Relaxed structures: Ti3Mn on amorphous ZrO2

The learned potential PET-MAD made the oxide and the electrode by melting and quenching. DFT then relaxed the atoms toward forces of 0.1 eV/Å.

A periodic stack of oxide and electrode (Mn19O84Ti56Zr42), relaxed in r2SCAN:
201
Lattice="10.5 0 0 0 10.5 0 0 0 24.5472" pbc="T T T"
Zr 2.139 7.55 0.114
Zr 2.572 2.559 0.212
Zr 9.845 10.448 0.152
Zr 10.076 5.441 0.42
Zr 7.803 2.669 0.566
O 0.927 9.185 0.594
O 3.652 6.193 0.702
O 1.31 3.958 1.021
O 0.93 1.306 1.109
O 3.436 8.884 1.084
O 3.591 1.012 1.162
O 6.049 9.61 1.159
O 6.276 7.011 1.43
O 3.87 3.693 1.465
O 9.241 3.795 1.493
O 8.621 9.058 1.49
O 6.415 4.329 1.555
O 1.05 6.503 1.554
O 6.401 1.739 1.743
O 8.914 1.147 1.764
O 9.018 6.374 1.994
Zr 2.089 10.293 2.085
Zr 2.54 5.079 2.35
Zr 4.733 8.048 2.424
Zr 7.319 10.487 2.542
Zr 0.042 2.41 2.767
Zr 7.284 5.787 2.894
Zr 5.579 3.043 3.12
Zr 9.65 7.981 3.144
O 0.856 9.04 3.228
O 3.198 6.898 3.314
O 1.436 1.185 3.629
O 5.84 9.308 3.636
O 3.343 9.587 3.649
O 1.239 4.008 3.694
O 4.051 4.504 3.822
O 5.726 6.753 3.854
O 4.095 1.976 3.957
O 6.532 1.299 4.169
O 6.955 4.19 4.155
O 8.382 9.649 4.182
O 8.223 7.054 4.312
O 0.43 6.794 4.391
O 9.583 1.796 4.487
Zr 2.063 8.045 4.721
Zr 4.656 0.215 4.779
Zr 3.05 3.218 5.317
Zr 4.487 5.943 5.341
Zr 6.735 8.184 5.275
Zr 0.393 5.074 5.531
Zr 8.008 0.718 5.657
Zr 0.813 0.904 5.707
O 4.101 8.054 5.681
O 2.495 5.41 5.782
O 3.025 0.982 5.923
O 1.01 9.376 5.899
O 1.091 2.994 6.131
O 6.176 10.133 6.111
O 4.898 3.987 6.194
O 6.435 6.305 6.265
O 9.081 5.207 6.468
Zr 7.151 4.277 6.582
O 9.617 0.743 6.945
O 7.379 2.246 6.97
Ti 8.516 7.059 7.376
Ti 0.94 8.374 7.58
Ti 3.743 8.193 7.658
Ti 3.465 1.151 7.791
Ti 2.111 5.846 7.768
Ti 6.459 9.467 7.973
Ti 1.455 3.111 8.102
Ti 4.318 3.808 8.111
Ti 5.911 6.781 8.152
Ti 9.262 9.767 8.309
Ti 8.934 2.16 8.392
Ti 9.789 4.855 8.411
Ti 6.239 1.969 8.883
Ti 1.263 0.13 9.242
Mn 3.555 9.97 9.383
Ti 7.242 4.919 9.511
Ti 3.991 5.932 9.927
Ti 10.075 7.249 9.858
Mn 5.716 10.322 10
Mn 8.015 0.363 10.069
Mn 2.819 3.832 10.114
Mn 5.085 8.033 10.147
Ti 7.586 8.1 10.059
Ti 2.179 8.073 10.264
Ti 3.521 1.666 10.53
Mn 8.101 2.864 10.537
Mn 5.501 3.74 10.487
Ti 1.337 5.34 10.549
Ti 0.066 2.102 10.727
Ti 9.307 5.017 11.391
Ti 9.689 9.697 11.427
Mn 1.848 0.215 11.527
Ti 5.996 6.338 11.691
Ti 6.049 1.392 11.761
Ti 4.09 9.509 11.907
Mn 0.308 6.834 12.136
Mn 7.036 9.391 12.072
Ti 4.318 3.841 12.305
Mn 8.336 1.22 12.357
Ti 7.102 3.864 12.542
Ti 1.643 3.332 12.576
Ti 3.234 6.525 12.604
Ti 8.386 7.434 12.684
Mn 9.742 3.145 12.765
Ti 1.461 8.853 12.926
Ti 3.015 1.047 13.464
Ti 0.107 1.008 13.587
Ti 5.515 8.172 13.707
Mn 8.745 5.36 14.093
Ti 0.956 5.603 14.11
Ti 8.355 9.973 14.198
Ti 5.709 0.425 14.254
Ti 5.685 5.558 14.337
Ti 7.868 2.207 14.531
Mn 5.288 2.761 14.621
Mn 3.244 3.942 14.557
Ti 10.231 8.066 14.707
Mn 9.998 3.739 14.872
Ti 3.362 8.779 15.029
Mn 1.262 2.482 15.068
Mn 3.389 6.107 15.074
Ti 7.547 7.684 15.43
Ti 3.579 1.358 16.145
Ti 7.405 4.378 16.052
Ti 1.165 10.258 16.05
Ti 9.598 5.95 16.31
Ti 1.686 4.165 16.464
Mn 7.92 0.304 16.557
Ti 9.72 1.822 16.565
Ti 4.659 4.13 16.636
Ti 1.688 7.195 16.626
Ti 5.822 9.656 16.59
Ti 5.302 6.845 16.724
Ti 6.271 1.889 16.996
Ti 9.392 8.976 17.117
O 2.289 0.457 17.52
O 4.777 0.668 17.587
O 8.403 4.709 17.716
O 0.242 6.17 17.888
Zr 3.211 9.189 18.089
O 5.257 8.927 18.444
O 9.903 2.379 18.513
O 1.7 3.864 18.468
O 6.293 6.446 18.498
O 2.54 7.22 18.522
O 4.623 4.391 18.57
Zr 1.539 1.808 18.823
Zr 7.163 8.221 18.877
O 6.598 2.196 19.021
Zr 10.09 4.493 19.043
Zr 6.726 4.561 19.035
Zr 8.338 1.045 19.149
O 9.234 8.424 19.173
Zr 3.117 5.398 19.449
Zr 0.648 7.75 19.469
Zr 5.192 0.471 19.641
O 3.514 1.821 19.597
O 1.806 9.401 19.754
O 7.162 10.052 20.19
O 8.598 5.275 20.253
O 1.017 5.868 20.307
O 9.697 0.298 20.597
O 4.249 6.567 20.587
O 0.196 3.419 20.729
O 4.158 9.589 20.885
O 1.583 1.244 20.956
O 8.315 2.262 21.146
O 2.888 4.271 21.169
O 6.359 4.423 21.165
O 7.424 7.581 21.333
O 5.179 1.585 21.424
Zr 8.875 9.13 21.427
O 0.231 8.331 21.488
Zr 3.261 2.329 21.616
Zr 1.939 9.779 21.751
Zr 4.772 7.912 21.877
Zr 10.203 1.847 21.978
Zr 6.675 2.644 22.093
Zr 1.029 4.79 22.051
Zr 7.82 5.632 22.181
O 2.924 8.191 22.796
O 0.426 0.095 22.942
O 9.623 4.625 22.942
O 1.496 2.921 22.974
O 3.232 0.739 23.111
O 5.854 6.47 23.282
O 5.704 9.138 23.297
O 8.489 9.457 23.416
O 4.178 3.417 23.479
O 7.06 4.05 23.637
O 1.13 6.107 23.59
O 6.449 1.464 23.806
O 9.148 1.793 23.794
O 8.528 6.666 23.948
Zr 4.95 0.261 24.289
Zr 7.147 8.117 24.42
Zr 5.14 4.888 24.527

A periodic stack of oxide and electrode (Mn19O84Ti56Zr42), relaxed in r2SCAN:
201
Lattice="10.5 0 0 0 10.5 0 0 0 25.2879" pbc="T T T"
O 10.484 8.289 0.066
Zr 4.014 10.36 0.321
Zr 6.632 8.29 0.417
Zr 7.975 1.583 0.486
Zr 3.615 3.213 0.464
O 0.651 5.022 0.589
O 1.769 2.374 1.001
O 7.277 3.614 0.954
O 5.786 6.481 1.059
O 7.347 10.136 1.077
O 9.685 2.674 1.278
Zr 10.437 6.619 1.316
O 2.242 10.079 1.296
O 4.851 8.83 1.465
O 4.709 1.44 1.581
O 3.803 4.763 1.751
O 1.926 7.341 1.9
O 10.389 0.015 1.981
O 9.02 5.461 2.404
Zr 4.043 7.131 2.36
O 7.718 7.892 2.385
O 7.814 1.502 2.634
Zr 0.717 1.957 2.687
Zr 8.2 3.604 2.84
Zr 8.521 9.716 2.777
Zr 1.412 9.087 3.009
O 10.102 7.994 3.066
Zr 5.782 1.1 3.342
O 2.348 2.985 3.59
O 3.393 8.635 3.634
O 6.053 3.152 3.663
Zr 3.957 4.463 3.748
O 5.109 6.19 3.819
O 9.914 3.026 3.879
O 6.747 9.915 3.886
Zr 8.554 6.67 4.005
O 1.397 0.543 4.087
O 2.562 5.742 4.213
O 4.245 0.693 4.596
O 7.901 4.711 4.65
O 9.267 10.014 4.734
O 10.226 5.985 4.967
O 1.357 8.697 5.177
Zr 2.701 1.947 5.307
O 4.196 3.354 5.515
Zr 3.644 9.38 5.567
Zr 1.545 6.715 5.656
O 6.846 1.382 5.788
Zr 6.53 3.409 5.76
Zr 10.091 4.019 5.797
O 7.693 7.455 5.793
Zr 7.553 9.925 5.913
O 0.662 2.141 6.139
O 3.652 7.322 6.134
Zr 0.329 10.451 6.112
O 5.584 9.188 6.34
Zr 5.694 6.962 6.409
O 2.483 0.287 6.546
O 1.511 4.624 6.59
O 5.559 4.924 6.728
O 8.414 3.328 6.828
Ti 3.428 4.258 7.2
O 9.133 0.52 7.27
Ti 7.569 1.636 7.838
Ti 8.426 7.316 7.879
Ti 1.307 2.721 7.979
Ti 3.267 7.61 8.083
Ti 0.909 5.489 8.387
Ti 5.672 9.374 8.432
Mn 8.663 9.455 8.394
Ti 2.659 10.431 8.469
Ti 8.966 3.954 8.634
Ti 5.749 4.662 8.714
Ti 0.751 8.364 8.712
Mn 5.678 7.218 9.034
Ti 10.242 0.617 9.128
Ti 5.146 1.789 9.624
Mn 3.233 3.441 9.556
Ti 3.321 5.665 9.757
Mn 7.338 5.429 10.043
Mn 7.462 7.853 10.05
Mn 7.388 2.725 10.065
Mn 3.662 8.411 10.177
Ti 7.658 0.121 10.262
Ti 9.411 5.825 10.538
Ti 0.978 4.001 10.627
Ti 2.071 1.506 10.654
Ti 9.558 8.571 10.71
Mn 1.61 9.326 10.716
Mn 4.138 10.477 10.887
Mn 5.164 3.857 11.045
Ti 1.377 6.798 11.084
Ti 9.341 2.501 11.353
Ti 5.489 6.216 11.43
Ti 6.005 9.018 11.634
Ti 10.345 0.158 12.085
Ti 7.432 4.197 12.192
Ti 3.058 4.668 12.193
Ti 6.684 1.453 12.278
Ti 3.577 7.795 12.446
Ti 4.084 2.192 12.48
Mn 8.211 9.496 12.63
Ti 2.509 10.283 12.744
Ti 8.146 6.881 12.766
Ti 10.34 4.959 13.123
Ti 0.403 7.975 13.299
Ti 1.267 2.487 13.542
Mn 4.811 10.341 13.464
Ti 5.223 4.692 13.937
Ti 5.902 7.888 14.175
Ti 2.252 6.014 14.346
Mn 6.868 10.255 14.319
Ti 9.033 1.321 14.39
Ti 8.171 4.007 14.744
Ti 6.222 2.013 14.946
Mn 10.042 6.163 14.962
Ti 8.751 8.549 15.048
Ti 0.921 10.064 14.951
Ti 3.547 1.291 15.072
Mn 3.08 3.777 15.11
Ti 3.269 8.637 15.074
Mn 7.097 6.304 15.152
Mn 1.189 1.611 15.898
Ti 0.214 3.837 16.002
Mn 5.033 10.019 15.961
Ti 4.72 6.561 16.139
Mn 7.662 0.024 16.43
Ti 0.737 7.622 16.366
Ti 5.476 3.94 16.75
Ti 2.462 5.5 16.842
Ti 8.403 5.491 16.942
Ti 6.661 8.522 17.022
Ti 10.064 0.091 17.054
Ti 8.279 2.443 17.079
Ti 3.046 10.079 17.354
Ti 2.586 2.635 17.477
Ti 5.462 1.149 17.579
O 1.336 6.895 18.137
O 3.526 1.133 18.515
O 4.948 3.347 18.6
O 9.188 6.113 18.599
Zr 0.502 5.117 18.93
O 7.029 8.418 18.898
O 10.24 0.104 18.985
O 3.461 9.121 19.018
O 8.332 2.064 19.078
O 1.731 3.143 19.194
Zr 7.896 10.32 19.215
Zr 3.003 7.175 19.337
Zr 10.417 2.194 19.425
O 6.008 0.82 19.515
Zr 6.711 3.196 19.783
Zr 3.511 4.17 19.953
Zr 8.113 7.035 20.058
O 4.45 6.038 20.183
Zr 4.138 0.127 20.285
O 9.237 8.69 20.285
O 9.95 3.939 20.444
O 7.333 5.026 20.508
O 1.895 5.583 20.538
O 1.801 8.295 20.926
Zr 0.366 9.755 20.854
O 2.207 0.467 21.135
O 10.039 1.192 21.298
O 5.17 3.84 21.327
O 6.52 7.468 21.295
O 7.443 10.27 21.645
O 7.539 2.503 21.692
O 2.572 3.383 21.684
O 4.392 9.069 21.689
O 4.576 1.372 21.893
Zr 5.619 5.834 22.007
O 9.027 6.413 21.956
Zr 8.832 4.245 22.128
Zr 1.91 5.165 22.649
Zr 6.307 8.963 22.643
Zr 2.608 1.696 22.743
Zr 2.758 8.226 22.7
Zr 8.747 0.85 22.825
O 3.642 6.362 22.756
O 10.282 9.506 22.824
Zr 5.79 2.622 23.011
O 7 4.592 23.114
O 0.075 4.581 23.18
O 1.152 7.04 23.245
Zr 9.548 7.566 23.556
O 9.032 2.792 23.828
O 6.083 6.913 23.797
O 0.993 1.446 23.91
O 7.907 8.772 23.931
O 6.892 1.308 24.046
O 2.533 9.717 24.064
O 2.379 3.788 24.187
O 3.961 1.596 24.355
O 5.324 9.409 24.376
O 5.125 3.942 24.524
O 9.328 0.456 24.818
Zr 0.327 3.296 24.874
Zr 6.757 5.251 25.096
O 8.607 6.395 25.066
Zr 0.681 10.189 25.119

A periodic stack of oxide and electrode (Mn19O84Ti56Zr42), relaxed in r2SCAN:
201
Lattice="10.5 0 0 0 10.5 0 0 0 24.8167" pbc="T T T"
Zr 8.128 9.661 0.004
O 4.471 0.107 0.189
Zr 7.576 2.981 0.222
Zr 1.595 6.04 0.158
Zr 3.755 8.767 0.23
O 0.557 1.042 0.337
Zr 1.84 2.589 0.595
O 8.283 1.058 0.716
O 5.798 2.054 0.835
O 6.193 4.648 0.833
O 4.721 6.98 0.996
O 7.71 7.075 1.337
O 2.241 7.66 1.319
O 6.511 9.459 1.27
O 10.484 6.486 1.607
O 2.272 4.614 1.668
Zr 4.652 3.779 1.762
O 9.244 9.394 1.791
O 3.351 1.726 1.919
Zr 8.781 5.384 1.911
O 8.669 3.244 2.011
Zr 9.786 1.01 2.098
Zr 5.234 0.494 2.239
O 3.963 9.297 2.432
O 0.853 2.391 2.581
Zr 0.485 8.137 2.751
Zr 7.502 8.479 2.874
O 0.902 10.161 2.928
Zr 3.922 7.256 2.982
O 5.563 2.614 3.232
O 4.426 5.175 3.313
O 7.456 5.099 3.436
O 5.933 7.41 3.414
Zr 2.232 1.128 3.556
O 10.059 4.681 3.638
Zr 1.532 4.657 3.661
O 6.703 10.231 3.655
O 1.898 6.905 3.766
O 8.832 1.357 3.941
O 9.299 7.927 3.969
O 2.728 3.064 4.329
Zr 8.483 3.429 4.299
O 4.166 0.776 4.366
Zr 6.067 5.783 4.807
Zr 4.675 2.86 5.061
O 4.304 7.047 5.246
Zr 7.366 0.478 5.422
O 1.806 0.494 5.473
O 6.93 2.394 5.63
O 1.543 5.056 5.657
O 7.079 7.375 5.825
O 9.822 2.921 5.931
O 7.681 4.793 5.968
O 4.789 4.551 6.095
Zr 3.687 0.074 6.334
Zr 9.12 8.008 6.253
O 5.801 9.959 6.316
O 8.924 10.092 6.429
Zr 2.467 6.707 6.465
O 0.619 7.753 6.478
Zr 0.261 0.879 6.742
Ti 5.335 8.047 6.671
O 3.367 8.676 6.778
O 4.362 1.937 6.997
Ti 0.729 3.886 6.961
Ti 8.265 3.315 7.264
Ti 7.36 6.053 7.497
Ti 4.487 4.603 8.066
Ti 0.536 8.137 8.448
Ti 2.841 1.879 8.545
Ti 5.771 1.783 8.577
Ti 8.813 10.344 8.715
Ti 3.094 8.797 8.758
Mn 5.244 6.705 8.85
Ti 9.945 5.141 9.022
Mn 2.078 3.942 9.058
Mn 1.156 10.45 9.082
Mn 8.152 2.207 9.329
Ti 0.135 2.325 9.27
Ti 6.103 8.765 9.418
Ti 7.002 4.374 9.533
Ti 2.319 6.149 9.51
Ti 8.622 7.578 9.609
Mn 4.336 2.595 10.3
Ti 4.249 0.198 10.435
Mn 10.155 9.797 10.574
Ti 6.956 0.5 10.771
Ti 4.249 7.532 10.939
Mn 10.358 6.293 10.951
Ti 1.418 8.38 11.092
Ti 4.37 4.877 11.199
Ti 1.856 1.026 11.321
Ti 1.528 3.951 11.36
Mn 8.105 9.144 11.431
Ti 9.336 1.531 11.504
Ti 6.447 2.85 11.522
Ti 6.887 6.579 11.532
Ti 8.948 4.409 11.674
Mn 2.367 6.447 12.195
Mn 6.013 8.787 12.187
Ti 9.463 7.606 12.75
Ti 3.862 2.606 12.795
Ti 3.307 9.303 12.832
Mn 0.601 2.189 12.941
Ti 5.594 0.373 13.259
Ti 0.417 5.325 13.339
Ti 0.638 10.004 13.507
Ti 8.483 10.484 13.539
Ti 6.238 4.367 13.597
Mn 3.248 5.05 13.632
Ti 4.78 6.82 13.606
Mn 7.215 1.998 13.791
Ti 9.249 3.149 14.146
Ti 7.005 8.153 14.29
Ti 1.906 7.431 14.41
Ti 1.72 3.365 14.629
Ti 8.395 5.882 14.723
Mn 4.468 9.297 14.698
Ti 2.799 0.923 14.852
Mn 0.294 1.252 15.342
Mn 4.058 3.746 15.42
Mn 2.076 9.394 15.411
Ti 5.273 1.936 15.47
Ti 9.718 8.539 15.461
Mn 5.52 5.382 15.57
Mn 0.106 5.813 15.656
Ti 8.559 1.105 16.023
Ti 6.13 9.981 16.162
Ti 7.466 3.975 16.349
Ti 2.507 5.271 16.41
Ti 4.247 7.544 16.455
Ti 10.374 3.403 16.743
Ti 6.819 6.875 16.842
Ti 2.949 2.575 17.321
Ti 1.49 7.756 17.264
Ti 0.842 10.492 17.272
Ti 9.38 6.272 17.441
Ti 3.568 10.16 17.374
O 7.557 0.265 17.555
O 6.799 3.079 17.983
O 5.201 6.804 18.204
O 2.764 4.657 18.251
Zr 5.028 4.655 18.316
O 7.859 7.714 18.408
Zr 6.052 1.194 18.692
O 4.317 2.586 18.83
O 0.109 3.314 18.766
Zr 8.685 9.618 18.909
O 1.267 7.279 19.131
Zr 8.461 3.644 19.169
Zr 5.185 8.569 19.21
O 0.122 10.289 19.204
O 4.151 10.455 19.298
O 9.512 5.588 19.373
Zr 1.163 5.155 19.546
O 6.853 4.955 19.702
O 8.742 1.65 19.84
Zr 1.983 9.149 19.968
O 6.651 9.957 19.953
Zr 0.508 1.681 20.109
Zr 7.873 6.687 20.235
O 2.185 2.915 20.51
O 4.604 5.133 20.522
Zr 3.757 1.57 20.618
O 6.155 2.107 20.616
O 3.684 8.223 20.671
O 8.761 8.54 20.746
O 6.089 7.543 20.95
O 2.055 0.429 21.12
O 2.268 5.696 21.172
O 8.159 3.755 21.452
Zr 5.994 4.005 21.529
O 0.353 4.083 21.477
O 0.824 8.774 21.659
Zr 4.11 6.578 21.849
O 10.153 1.072 21.899
Zr 8.178 1.727 21.939
O 8.709 6.22 21.992
O 4.14 3.061 22.123
O 4.758 0.327 22.197
Zr 6.123 9.29 22.166
Zr 2.26 4.009 22.403
Zr 9.771 7.957 22.508
O 5.79 5.543 22.898
O 7.429 0.111 22.991
Zr 9.566 4.61 22.952
Zr 1.091 0.096 23.169
O 6.465 2.679 23.222
O 4.911 8.054 23.395
O 2.372 1.749 23.492
O 3.007 5.823 23.529
O 9.016 2.703 23.581
O 0.178 6.445 23.583
O 7.48 8.108 23.552
Zr 4.657 1.763 23.816
O 2.271 9.191 23.879
O 9.919 9.434 23.859
O 0.976 4.068 24.145
Zr 6.309 6.548 24.617
O 3.719 3.377 24.75
O 8.454 4.965 24.713

A periodic stack of oxide and electrode (Mn19O84Ti56Zr42), relaxed in r2SCAN:
201
Lattice="10.5 0 0 0 10.5 0 0 0 25.141" pbc="T T T"
O 7.79 1.944 0.038
Zr 9.468 3.253 0.047
Zr 6.746 5.897 0.057
Zr 3.078 7.122 0.21
O 0.872 2.359 0.284
O 2.169 10.378 0.264
Zr 5.908 2.35 0.761
Zr 8.622 8.625 0.758
O 4.719 6.038 0.962
O 1.096 7.925 0.953
O 0.088 4.749 1.126
O 4.904 0.594 1.176
O 10.088 10.32 1.168
O 6.752 7.694 1.31
O 2.8 3.675 1.363
O 7.455 9.992 1.676
O 7.579 5.143 1.804
Zr 5.422 9.307 2.007
O 5.427 3.606 2.111
Zr 1.496 9.721 2.091
O 9.546 2.67 2.16
Zr 1.121 3.006 2.339
Zr 0.485 6.313 2.26
O 2.604 6.57 2.258
O 9.268 7.592 2.374
Zr 8.736 0.833 2.516
O 7.106 1.937 2.639
Zr 3.912 4.929 2.632
O 3.384 9.264 2.651
O 1.347 1.104 3.053
Zr 7.071 6.822 3.247
Zr 7.282 3.808 3.463
O 1.332 4.63 3.465
O 5.271 7.813 3.563
O 5.76 5.224 3.873
O 5.7 10.364 3.858
O 3.665 3.275 4.045
O 1.195 9.005 4.016
O 9.398 0.1 4.249
O 0.186 6.593 4.311
O 8.18 5.609 4.361
Zr 3.216 7.949 4.377
Zr 4.449 1.388 4.455
O 7.753 8.328 4.513
O 3.456 5.885 4.589
O 6.068 2.727 5.035
O 8.659 3.295 5.014
Zr 9.77 8.284 4.962
Zr 0.797 0.585 5.181
Zr 1.494 5.35 5.401
O 1.101 2.636 5.513
O 2.819 0.62 5.624
Zr 4.709 4.338 5.585
Zr 6.289 9.332 5.612
O 4.249 8.912 5.78
Zr 7.865 1.704 6.05
O 1.948 7.268 6.053
Zr 8.45 5.145 6.354
O 0.218 9.459 6.457
O 9.128 7.193 6.583
O 2.888 4.376 6.688
O 10.493 4.816 6.737
O 6.316 5.126 6.671
Mn 5.256 1.851 6.775
Ti 2.683 2.357 6.824
O 7.974 10.186 6.756
Ti 10.348 2.761 7.016
Ti 3.904 10.18 7.292
Ti 1.417 8.107 7.724
Ti 9.773 0.035 7.879
Ti 6.242 3.591 8.089
Ti 6.679 0.372 8.226
Ti 5.961 6.413 8.234
Ti 8.538 7.594 8.401
Mn 8.484 2.795 8.59
Ti 3.139 4.686 8.643
Ti 0.053 5.047 8.766
Mn 5.564 8.861 8.878
Ti 4.179 1.898 9.125
Ti 1.356 2.112 9.285
Mn 1.552 6.634 9.632
Ti 7.859 5.135 9.74
Ti 2.491 9.77 9.767
Mn 9.48 1.418 9.909
Mn 5.197 4.905 9.933
Ti 3.935 7.281 9.932
Mn 10.16 8.425 9.885
Ti 8.075 9.995 10.402
Ti 6.941 2.362 10.493
Ti 6.891 7.653 10.653
Ti 5.21 10.276 10.738
Mn 0.326 10.422 10.693
Mn 9.758 6.427 10.815
Ti 1.785 4.528 11.007
Ti 9.552 3.72 11.215
Mn 3.092 0.995 11.312
Ti 4.317 3.175 11.598
Ti 1.544 7.784 11.618
Ti 1.021 1.993 12.046
Ti 6.163 5.413 12.107
Ti 8.875 1.296 12.341
Mn 5.918 1.29 12.469
Mn 8.602 5.829 12.503
Ti 9.442 8.452 12.55
Ti 3.504 5.917 12.553
Ti 4.157 8.713 12.677
Mn 7.281 9.998 12.747
Mn 7.243 3.483 12.787
Ti 1.53 10.123 12.929
Ti 0.548 5.759 13.402
Ti 6.939 7.666 13.557
Ti 3.697 1.231 13.757
Ti 2.081 3.549 13.922
Mn 2.305 7.558 13.908
Ti 9.649 3.344 14.037
Ti 4.937 3.794 14.41
Ti 9.175 0.02 14.585
Ti 7.121 2.047 14.595
Ti 7.508 5.068 14.641
Mn 0.557 8.627 14.621
Ti 5.862 10.124 14.562
Mn 3.047 5.203 14.945
Ti 4.582 6.95 14.959
Ti 1.128 1.29 15.058
Ti 9.562 6.833 15.362
Ti 2.877 9.595 15.421
Mn 8.082 8.713 15.534
Mn 4.32 0.767 16.202
Ti 0.413 4.327 16.169
Ti 1.908 6.818 16.332
Ti 2.98 3.079 16.564
Ti 9.411 1.944 16.664
Ti 10.218 9.333 16.722
Ti 5.237 8.902 16.818
Ti 5.205 5.131 16.904
Ti 7.392 0.061 17.012
Ti 7.358 7.036 17.028
Ti 5.597 2.423 17.1
Ti 7.915 4.056 17.181
O 1.536 3.759 17.753
O 1.963 6.875 18.317
O 10.051 1.675 18.528
O 0.132 9.222 18.579
O 4.898 5.736 18.707
O 5.096 8.867 18.68
O 7.883 10.302 18.857
Zr 4.115 0.453 19.05
Zr 10.405 3.732 19.095
O 7.347 7.257 19.065
O 8.075 3.621 19.153
Zr 0.167 7.279 19.322
Zr 3.644 7.413 19.459
Zr 3.655 3.93 19.583
Zr 6.813 5.306 19.562
Zr 9.785 0.123 19.853
O 2.916 9.419 19.853
O 9.836 5.537 20.003
Zr 6.858 2.017 20.126
Zr 6.798 8.972 20.124
O 3.115 1.974 20.188
O 5.701 0.321 20.359
O 1.715 4.138 20.405
O 5.541 3.733 20.476
O 9.508 8.552 20.714
O 3.657 5.769 20.775
O 1.696 7.384 20.804
O 10.03 2.923 21.019
O 5.088 8.002 21.013
O 0.901 0.405 21.077
O 8.265 0.632 21.235
Zr 1.505 2.35 21.546
O 7.49 5.139 21.589
Zr 2.161 9.189 21.74
Zr 9.452 4.669 22.093
O 7.277 8.577 22.133
O 6.711 2.467 22.322
Zr 2.202 5.748 22.266
O 10.411 6.404 22.528
O 3.612 4.043 22.65
Zr 5.69 4.316 22.59
O 3.818 9.884 22.607
Zr 9.288 8.141 22.718
O 0.985 3.94 22.96
Zr 5.335 8.373 22.96
O 3.008 7.522 23.085
O 0.61 9.19 23.108
Zr 7.694 0.91 23.225
O 2.105 1.429 23.321
O 5.702 6.367 23.428
O 9.688 1.805 23.579
O 6.031 10.378 23.784
O 8.682 4.576 23.978
O 8.932 9.796 24.071
Zr 0.394 0.373 24.324
Zr 3.914 0.306 24.416
O 2.4 5.485 24.434
O 8.312 7.244 24.442
Zr 2.513 3.415 24.452
O 4.248 2.28 24.576
O 6.118 4.047 24.559
O 4.446 8.693 25.114
